Relaxed surfaces of AsScO3 (Pnma)

Miller indices refer to the conventional cell with roughly a = 5.8 Å, b = 7.6 Å, c = 5.0 Å. A slab's termination, or an adsorbate's site, needn't be the most stable one. Unless it was free, the lattice is the bulk crystal's, which may come from another functional.

A (001) slab (8 As, 24 O and 8 Sc atoms), relaxed in r2SCAN:
40
Lattice="6.0117 0 0 0 7.7665 0 0 0 24.3071" pbc="T T F"
O 1.343 0.63 7.604
O 1.343 3.253 7.604
O 3.328 5.825 7.706
As 0.228 1.942 7.943
As 5.138 5.825 7.927
Sc 2.88 3.892 8.547
Sc 2.88 7.758 8.547
O 4.995 4.424 9.028
O 4.995 7.225 9.028
O 3.362 1.942 9.278
O 0.254 1.942 9.842
O 1.847 4.509 10.189
O 1.847 7.141 10.189
Sc 5.96 0.041 10.765
Sc 5.96 3.843 10.765
As 2.947 5.825 10.866
As 3.047 1.942 11.051
O 4.07 0.557 11.607
O 4.07 3.326 11.607
O 5.645 5.825 11.709
O 2.639 5.825 12.598
O 1.064 0.557 12.7
O 1.064 3.326 12.7
As 0.041 1.942 13.256
As 5.953 5.825 13.441
Sc 2.955 0.041 13.542
Sc 2.955 3.843 13.542
O 4.852 4.509 14.118
O 4.852 7.141 14.118
O 3.26 1.942 14.466
O 0.357 1.942 15.029
O 1.989 4.424 15.279
O 1.989 7.225 15.279
Sc 5.886 3.892 15.76
Sc 5.886 7.758 15.76
As 3.234 1.942 16.364
As 2.132 5.825 16.38
O 0.322 5.825 16.601
O 4.349 0.63 16.703
O 4.349 3.253 16.703
